Relaxed point defects in V3Ga2C (P4132)

Each is one defect in a periodic cell, named by the atoms that it adds and removes. Nearby atoms may have rearranged, and its site needn't be the most stable one. Unless it was free, the lattice is the bulk crystal's, which may come from another functional.

One interstitial H atom (C8Ga16HV24), relaxed in r2SCAN with the lattice free:
49
Lattice="-6.6173 -6.6173 -0.0051 0 6.6122 -6.6122 6.6122 -6.6122 0" pbc="T T T"
V -0.846 -1.993 -6.314
V -0.833 4.673 -6.348
Ga 0.443 -6.173 -6.176
Ga 0.53 0.526 -6.089
V 1.364 -3.596 -5.797
C -2.49 -0.837 -5.798
C 4.129 -0.835 -5.795
V 1.38 3.035 -5.792
Ga -1.208 -4.53 -5.423
Ga -1.217 2.102 -5.426
V -3.592 0.818 -5.255
V 3.039 0.823 -5.239
V -3.031 -2.493 -4.699
V 3.573 -2.489 -4.697
Ga -5.416 -1.212 -4.533
Ga 1.192 -1.22 -4.513
V -1.38 -6.907 -4.146
C -4.137 -4.141 -4.144
C 2.473 -4.143 -4.146
V -1.383 -0.288 -4.139
Ga -0.463 -2.871 -3.768
Ga 6.157 -2.862 -3.776
V 0.822 -5.252 -3.599
V 0.827 1.376 -3.58
V -2.489 -4.696 -3.037
V 4.127 -4.694 -3.045
Ga 2.851 -7.079 -2.874
Ga 2.843 -0.459 -2.865
C -0.833 -5.795 -2.497
V -4.692 -3.034 -2.496
V 1.922 -3.043 -2.492
C -0.831 0.82 -2.49
Ga -2.131 -8.747 -2.138
Ga -2.112 -2.116 -2.119
V 0.305 -7.462 -1.996
V 0.27 -0.837 -1.943
V -0.291 -10.755 -1.387
V -0.284 -4.136 -1.39
Ga -4.526 -5.42 -1.215
Ga 2.105 -5.424 -1.223
V -1.989 -6.311 -0.853
C 0.821 -9.106 -0.84
V 4.676 -6.345 -0.84
C 0.824 -2.487 -0.838
H -0.562 -7.178 -0.569
Ga -2.867 -3.765 -0.47
Ga 3.754 -3.773 -0.462
V -4.139 -7.996 -0.298
V 2.48 -7.999 -0.291

One interstitial B atom (BC16Ga32V48), relaxed in r2SCAN with the lattice free:
97
Lattice="6.6039 6.6486 6.6039 -6.5973 6.6355 -6.5973 -6.6178 6.6421 6.6243" pbc="T T T"
Ga -6.161 7.073 -6.152
C -4.154 9.126 -4.106
V -5.798 7.993 -3.583
Ga -3.765 6.154 -2.826
C -7.434 7.474 -2.483
V -4.677 10.259 -2.463
V -6.887 9.126 -1.374
Ga -4.498 7.846 -1.203
V -1.932 6.917 -0.826
C -5.778 10.778 -0.827
Ga -2.851 2.865 -0.459
Ga -2.85 9.504 -0.466
V -4.135 5.255 -0.28
V -10.745 11.865 -0.293
V -4.133 11.891 -0.268
V -0.837 4.699 0.269
V -7.418 11.31 0.285
V -0.844 11.335 0.268
Ga -6.127 13.678 0.442
Ga -6.152 7.106 0.453
C -2.487 5.808 0.824
V -5.231 9.67 0.827
C -9.053 12.389 0.801
C -2.487 12.45 0.83
Ga -1.197 2.112 1.186
Ga -7.811 8.758 1.204
Ga -1.204 8.751 1.188
V -3.584 7.474 1.37
V -10.262 13.869 1.433
V -3.584 14.115 1.376
V -3.033 4.142 1.92
V -9.646 10.777 1.935
V -3.033 10.786 1.927
Ga -5.413 5.439 2.101
Ga 1.162 5.462 2.102
Ga 1.173 12.045 2.106
Ga -5.412 12.054 2.121
V -1.383 6.361 2.472
C -4.133 9.13 2.485
V -7.978 12.956 2.499
V -1.389 13.01 2.477
Ga -0.46 3.77 2.835
Ga -0.467 10.403 2.841
Ga -7.064 10.399 2.865
V -5.791 8.02 3.032
V 0.821 8.027 3.021
V -5.814 14.672 3.023
V -2.482 8.568 3.575
V -9.06 15.206 3.567
V -2.484 15.231 3.574
Ga -3.764 6.177 3.75
Ga 2.835 6.22 3.767
Ga -3.778 12.846 3.755
C -0.82 7.47 4.122
V 1.919 10.238 4.12
C -7.449 14.09 4.143
V -4.688 16.881 4.134
C -7.444 7.474 4.15
V -4.68 10.228 4.157
Ga -2.117 4.51 4.488
Ga 4.488 4.543 4.498
Ga -8.718 11.154 4.514
Ga -2.099 11.223 4.47
V 0.263 5.798 4.672
V -6.338 12.45 4.681
V 0.268 12.467 4.677
V -6.888 9.13 5.246
V -0.29 9.133 5.231
V -6.903 15.771 5.232
Ga -4.517 7.812 5.415
Ga 2.1 7.862 5.408
Ga -4.522 14.501 5.407
V -1.921 6.877 5.742
V 4.672 6.93 5.785
C -5.799 10.81 5.792
C 0.818 10.795 5.76
V -1.942 13.59 5.762
C -5.807 17.426 5.788
Ga -2.818 9.529 6.023
Ga -2.86 16.142 6.154
V -4.155 11.945 6.321
V -0.801 11.388 6.862
Ga -6.171 13.747 7.061
V -5.224 9.695 7.403
V 1.365 9.697 7.423
C -2.458 12.512 7.397
V -5.251 16.316 7.436
Ga -1.082 8.736 7.759
B -3.102 9.133 8.043
V -3.592 14.123 7.99
V -3.09 11.031 8.605
C 2.456 9.135 9.073
V -1.363 13.036 9.088
C -4.146 15.775 9.093
Ga -0.474 10.453 9.457
V -2.489 15.233 10.199
V 0.259 12.457 11.285

One interstitial F atom (C16FGa32V48), relaxed in r2SCAN with the lattice free:
97
Lattice="6.6269 6.6268 -6.61 -6.6269 6.61 -6.6268 -6.6099 6.6269 6.6269" pbc="T T T"
V -1.366 12.942 -10.76
Ga -0.431 10.355 -10.354
V -2.475 15.171 -9.649
V 1.955 10.191 -9.101
C -0.818 14.058 -9.108
Ga -2.102 11.126 -8.742
V 0.286 12.404 -8.55
V -0.259 9.097 -8.008
Ga 2.125 7.824 -7.804
Ga -4.486 14.429 -7.824
C 0.851 10.754 -7.451
V -1.92 13.508 -7.454
Ga -2.839 9.45 -7.116
Ga -2.837 16.087 -7.066
V -4.132 11.844 -6.924
V -0.804 11.302 -6.359
Ga -6.134 7.079 -6.16
Ga 0.461 7.069 -6.165
Ga -6.139 13.674 -6.17
V -5.25 9.631 -5.824
V 1.388 9.66 -5.784
C -2.477 12.391 -5.818
V -5.219 16.266 -5.774
Ga -1.194 8.726 -5.435
Ga -7.778 15.338 -5.415
V -3.582 7.415 -5.276
V 3.054 7.464 -5.244
V -3.564 14.048 -5.23
V -3.062 10.711 -4.792
Ga -5.403 5.391 -4.517
Ga 1.216 5.414 -4.512
Ga -5.409 12.019 -4.513
V -1.369 6.315 -4.158
C -4.157 9.056 -4.183
V -1.334 12.991 -4.221
C 2.495 9.111 -4.128
V -7.982 12.954 -4.142
C -4.102 15.708 -4.127
Ga -7.09 10.374 -3.789
Ga -0.415 10.395 -3.781
V -5.798 7.963 -3.608
V 0.835 8.008 -3.589
V -5.758 14.601 -3.578
V -2.502 8.447 -3.088
V -9.075 15.168 -3.047
V -2.448 15.161 -3.016
Ga -3.763 6.122 -2.864
Ga 2.874 6.172 -2.863
Ga -10.328 12.782 -2.883
Ga -3.756 12.798 -2.844
V 1.958 3.589 -2.501
C -0.822 7.42 -2.503
V -4.766 10.151 -2.528
V 1.948 10.223 -2.474
C -7.425 14.064 -2.485
Ga -2.414 10.799 -2.44
Ga -2.087 4.496 -2.127
Ga -8.717 11.111 -2.112
V 0.295 5.784 -1.945
V -6.333 12.409 -1.937
V 0.442 12.524 -1.936
V -0.271 2.479 -1.391
V -0.222 9.018 -1.36
V -6.898 9.081 -1.395
F -1.326 11.887 -1.352
Ga -4.487 7.803 -1.22
Ga -11.101 14.437 -1.221
C 0.845 4.13 -0.844
V -1.911 6.88 -0.83
C -5.793 10.736 -0.848
C 0.862 10.732 -0.835
V -8.524 13.499 -0.835
V -1.91 13.655 -0.715
Ga -2.858 2.884 -0.456
Ga -2.818 9.457 -0.441
V -4.116 5.231 -0.285
V -10.734 11.847 -0.297
V -4.195 11.879 -0.248
V -0.809 4.689 0.261
V -7.429 11.293 0.27
Ga -6.144 7.074 0.435
V -0.689 11.303 0.417
C -2.459 5.788 0.825
V -5.205 9.649 0.81
C -9.083 12.395 0.82
C -2.481 12.404 0.836
Ga -1.195 2.112 1.198
Ga -7.799 8.727 1.19
V -3.553 7.455 1.362
V -3.021 4.138 1.929
V -9.624 10.738 1.933
V -2.99 10.765 1.923
Ga -5.389 5.435 2.099
C -4.102 9.111 2.47
Ga -7.041 10.376 2.848
V -5.749 7.994 3.028
C -7.436 7.448 4.103

One interstitial O atom (C16Ga32OV48), relaxed in r2SCAN with the lattice free:
97
Lattice="-6.6248 -6.6196 -6.6248 -6.6196 -6.6248 6.6248 -6.6248 6.6248 6.6196" pbc="T T T"
V -7.974 -6.891 -4.148
V -5.7 -5.332 -3.594
V -9.196 -4.735 -3.022
O -6.286 -3.639 -2.999
C -7.49 -5.82 -2.496
V -4.592 -3.043 -2.413
Ga -8.743 -2.12 -2.104
V -6.881 -4.225 -1.305
Ga -11.135 -5.436 -1.208
V -8.552 -6.354 -0.814
C -12.408 -2.49 -0.839
C -5.783 -2.435 -0.818
Ga -9.47 -3.794 -0.457
V -10.756 -8.009 -0.278
V -10.742 -1.397 -0.3
V -4.101 -1.372 -0.284
V -7.435 -1.951 0.253
Ga -12.788 -6.162 0.447
Ga -12.756 0.444 0.437
Ga -6.153 0.458 0.455
V -11.809 -10.24 0.716
C -9.102 -7.467 0.828
V -11.856 -3.591 0.822
V -5.238 -3.591 0.811
C -9.082 -0.841 0.804
C -2.459 -0.823 0.829
Ga -7.824 -4.523 1.221
V -10.206 -5.808 1.384
V -10.195 0.801 1.354
V -3.565 0.831 1.371
V -9.653 -9.115 1.938
V -9.643 -2.492 1.916
V -3.012 -2.481 1.93
Ga -12.011 -7.806 2.108
Ga -12.026 -1.234 2.083
Ga -5.401 -1.206 2.097
V -7.991 -6.907 2.479
V -14.641 -6.835 2.451
C -10.745 -4.141 2.478
V -7.982 -0.288 2.463
Ga -13.954 -9.215 2.577
Ga -13.693 -2.852 2.848
Ga -7.059 -2.856 2.839
V -12.4 -5.232 3.027
V -5.779 -5.244 3.025
V -5.788 1.373 3.019
V -15.725 -4.68 3.566
V -9.084 -4.693 3.578
V -9.101 1.938 3.573
Ga -10.373 -0.464 3.741
Ga -10.363 -7.08 3.781
Ga -3.758 -0.473 3.759
C -14.075 -5.773 4.118
C -7.429 -5.804 4.129
V -11.305 -3.037 4.127
V -4.673 -3.037 4.124
C -7.445 0.827 4.118
V -4.693 3.58 4.131
Ga -15.343 -2.11 4.505
Ga -8.727 -2.114 4.478
V -12.929 -7.353 4.723
V -12.958 -0.824 4.669
V -6.341 -0.825 4.667
V -13.512 -4.137 5.233
V -6.879 -4.149 5.219
V -6.887 2.479 5.226
Ga -17.733 -5.43 5.397
Ga -11.114 -5.415 5.423
Ga -11.094 1.17 5.437
V -15.16 -6.359 5.775
V -8.523 -6.343 5.795
C -12.413 -2.479 5.78
C -5.789 -2.475 5.76
V -8.547 0.287 5.773
Ga -16.077 -3.771 6.149
Ga -9.46 -3.761 6.149
Ga -9.46 2.866 6.158
V -10.759 -1.378 6.32
V -7.456 -1.909 6.822
V -14.069 -1.943 6.894
V -7.433 4.691 6.888
Ga -12.791 0.449 7.071
V -11.864 -3.584 7.431
C -9.113 -0.812 7.419
Ga -14.435 -4.523 7.813
Ga -7.799 -4.539 7.793
Ga -7.81 2.129 7.804
V -10.211 0.834 7.985
V -9.709 -2.469 8.516
Ga -12.054 -1.197 8.721
C -17.349 -4.141 9.041
C -10.771 -4.136 9.081
C -10.751 2.489 9.086
Ga -13.692 -2.866 9.463
Ga -10.382 -0.465 10.368
Ga -15.31 -2.101 11.13
V -12.953 -0.84 11.3

One interstitial N atom (C16Ga32NV48), relaxed in r2SCAN with the lattice free:
97
Lattice="-6.6248 -6.5935 -6.5934 -6.6316 -6.6358 6.6427 -6.6384 6.6003 6.6002" pbc="T T T"
V -7.996 -6.887 -4.122
V -5.811 -5.23 -3.563
V -9.098 -4.682 -3.015
Ga -10.373 -7.069 -2.83
C -7.454 -5.787 -2.458
V -4.723 -2.999 -2.472
Ga -8.733 -2.093 -2.094
V -6.913 -4.124 -1.358
Ga -11.142 -5.413 -1.171
C -12.415 -9.131 -0.769
V -8.562 -6.336 -0.805
C -12.415 -2.477 -0.815
C -5.808 -2.467 -0.813
Ga -9.486 -3.752 -0.444
V -10.779 -7.989 -0.253
V -10.774 -1.371 -0.275
V -4.142 -1.372 -0.28
V -7.456 -1.912 0.286
Ga -12.814 0.448 0.448
Ga -12.797 -6.167 0.488
Ga -6.185 -6.149 0.468
C -9.122 -7.445 0.842
V -11.882 -3.592 0.839
V -5.252 -3.579 0.838
C -9.132 -0.831 0.831
C -2.476 -0.839 0.815
V -11.892 -10.211 0.869
Ga -7.836 -4.495 1.212
V -3.561 0.82 1.347
V -10.226 -5.788 1.387
V -10.242 0.829 1.361
V -9.668 -9.098 1.944
V -9.666 -2.485 1.946
V -3.032 -2.491 1.927
Ga -12.06 -7.82 2.143
Ga -12.062 -1.201 2.107
Ga -5.417 -1.202 2.105
V -8.006 -0.256 2.42
C -10.82 -10.738 2.497
V -14.633 -6.888 2.512
V -8.012 -6.872 2.48
C -10.774 -4.14 2.495
C -4.142 -4.138 2.486
Ga -13.712 -2.857 2.849
Ga -13.72 -9.474 2.891
Ga -7.085 -2.85 2.861
V -12.432 -5.241 3.047
V -5.8 -5.239 3.042
V -5.61 1.356 3.033
N -7.461 1.61 3.338
V -15.748 -4.687 3.594
V -9.115 -4.693 3.595
V -9.312 1.915 3.592
Ga -17.013 -7.073 3.801
Ga -10.394 -7.077 3.782
Ga -10.405 -0.475 3.768
C -7.457 -5.806 4.142
V -11.321 -3.033 4.142
V -4.693 -3.049 4.14
V -4.681 3.587 4.119
C -14.09 -5.787 4.161
C -7.461 0.642 4.307
Ga -15.363 -2.114 4.503
Ga -8.75 -2.133 4.521
V -12.98 -7.446 4.718
V -6.316 -0.953 4.697
V -12.986 -0.841 4.691
V -6.914 -4.157 5.243
V -13.536 -4.125 5.226
V -6.916 2.528 5.204
Ga -17.798 -5.44 5.435
Ga -11.154 -5.427 5.432
Ga -11.174 1.185 5.423
V -8.567 -6.363 5.801
V -15.187 -6.337 5.833
C -12.425 -2.488 5.8
V -8.606 0.252 5.901
Ga -16.171 -3.757 6.129
Ga -9.488 -3.788 6.175
Ga -9.505 2.843 6.15
V -10.768 -1.393 6.344
V -7.461 -1.952 6.9
V -14.093 -1.938 6.893
V -7.466 4.662 6.86
Ga -12.794 -6.154 7.106
V -11.879 -3.589 7.453
C -9.132 -0.876 7.485
Ga -14.496 -4.455 7.707
Ga -7.828 -4.536 7.829
Ga -7.837 2.087 7.798
V -10.229 0.808 7.998
V -9.655 -2.514 8.565
Ga -12.015 -1.174 8.712
C -10.728 -4.143 9.093
Ga -13.69 -2.752 9.41
Ga -15.391 -2.151 11.109
V -12.998 -0.878 11.292

One interstitial Mg atom (C16Ga32MgV48), relaxed in r2SCAN with the lattice free:
97
Lattice="-6.6021 -6.6401 -6.6762 -6.6209 -6.5962 6.651 -6.657 6.651 -6.6322" pbc="T T T"
Ga -12.049 -1.185 -11.202
C -10.73 2.54 -10.747
Ga -10.401 -0.427 -9.541
V -11.317 -3.008 -9.205
V -12.977 -0.78 -8.626
V -13.531 -4.113 -8.085
Ga -11.159 -5.294 -7.806
Ga -11.164 1.207 -7.845
C -12.391 -2.474 -7.549
V -8.575 0.29 -7.514
Ga -16.136 -3.905 -7.436
Ga -9.439 -3.721 -7.126
Ga -9.524 2.878 -7.099
V -10.767 -1.355 -6.954
V -13.981 -1.847 -6.453
V -7.487 -1.902 -6.447
V -7.489 4.722 -6.363
Ga -12.724 -6.274 -6.237
Ga -6.176 -6.213 -6.217
V -11.846 -3.565 -5.854
C -9.104 -7.458 -5.838
C -9.126 -0.797 -5.836
Ga -14.268 -4.682 -5.528
Ga -7.854 2.143 -5.46
Ga -7.85 -4.519 -5.447
V -10.201 -5.786 -5.271
V -16.828 -5.74 -5.25
V -15.905 -3.013 -5.3
V -10.249 0.85 -5.284
V -9.68 -2.455 -4.73
Ga -12.09 -1.183 -4.551
Ga -12.04 -7.849 -4.524
Ga -5.673 -1.042 -4.524
V -14.64 -6.907 -4.177
V -7.996 -6.898 -4.185
C -10.771 -4.115 -4.18
V -8.069 -0.253 -4.153
C -10.811 2.496 -4.16
Ga -13.717 -2.87 -3.785
Ga -7.124 3.808 -3.793
Ga -7.122 -2.872 -3.747
V -5.777 -5.262 -3.581
V -12.402 -5.234 -3.62
V -5.844 1.429 -3.598
V -9.129 -4.686 -3.058
V -9.125 1.939 -3.112
V -15.711 -4.626 -3.049
Ga -10.387 -7.067 -2.895
Ga -10.43 -0.451 -2.898
Ga -3.858 -0.245 -2.679
V -11.335 -9.659 -2.575
C -14.092 -5.768 -2.529
C -7.467 -5.797 -2.508
V -11.342 -3.021 -2.508
C -7.482 0.848 -2.497
V -4.759 -3.098 -2.378
Ga -15.372 -8.684 -2.172
Ga -8.714 -8.705 -2.173
Ga -8.783 -2.106 -2.123
V -12.984 -7.399 -1.988
Ga -2.098 -2.06 -2.046
V -13.02 -0.798 -1.946
V -6.403 -0.821 -1.924
V -13.55 -10.736 -1.468
V -6.937 -4.151 -1.375
V -13.544 -4.1 -1.407
Ga -11.261 1.152 -1.271
Ga -11.136 -5.405 -1.228
C -12.441 -9.073 -0.951
V -8.578 0.268 -0.852
V -8.569 -6.344 -0.838
C -5.863 -2.46 -0.788
C -12.448 -2.45 -0.835
V -1.949 0.311 -0.802
Ga -9.511 -3.753 -0.449
V -10.788 -7.967 -0.342
V -10.791 -1.361 -0.281
V -4.165 -1.365 -0.252
V -7.515 -1.931 0.286
Ga -6.17 -6.153 0.437
Ga -12.832 -6.084 0.382
Mg -11.888 -10.198 0.794
C -9.118 -7.514 0.834
V -5.267 -3.59 0.825
V -11.897 -3.534 0.836
C -9.152 -0.785 0.83
Ga -7.859 -4.521 1.197
V -10.242 -5.813 1.404
V -3.045 -2.488 1.923
V -9.691 -2.448 1.936
V -10.112 -8.574 2.443
V -8.02 -6.91 2.486
C -10.79 -4.11 2.48
Ga -7.121 -2.846 2.841
V -5.832 -5.244 3.015
V -9.116 -4.616 3.608
C -7.489 -5.786 4.142
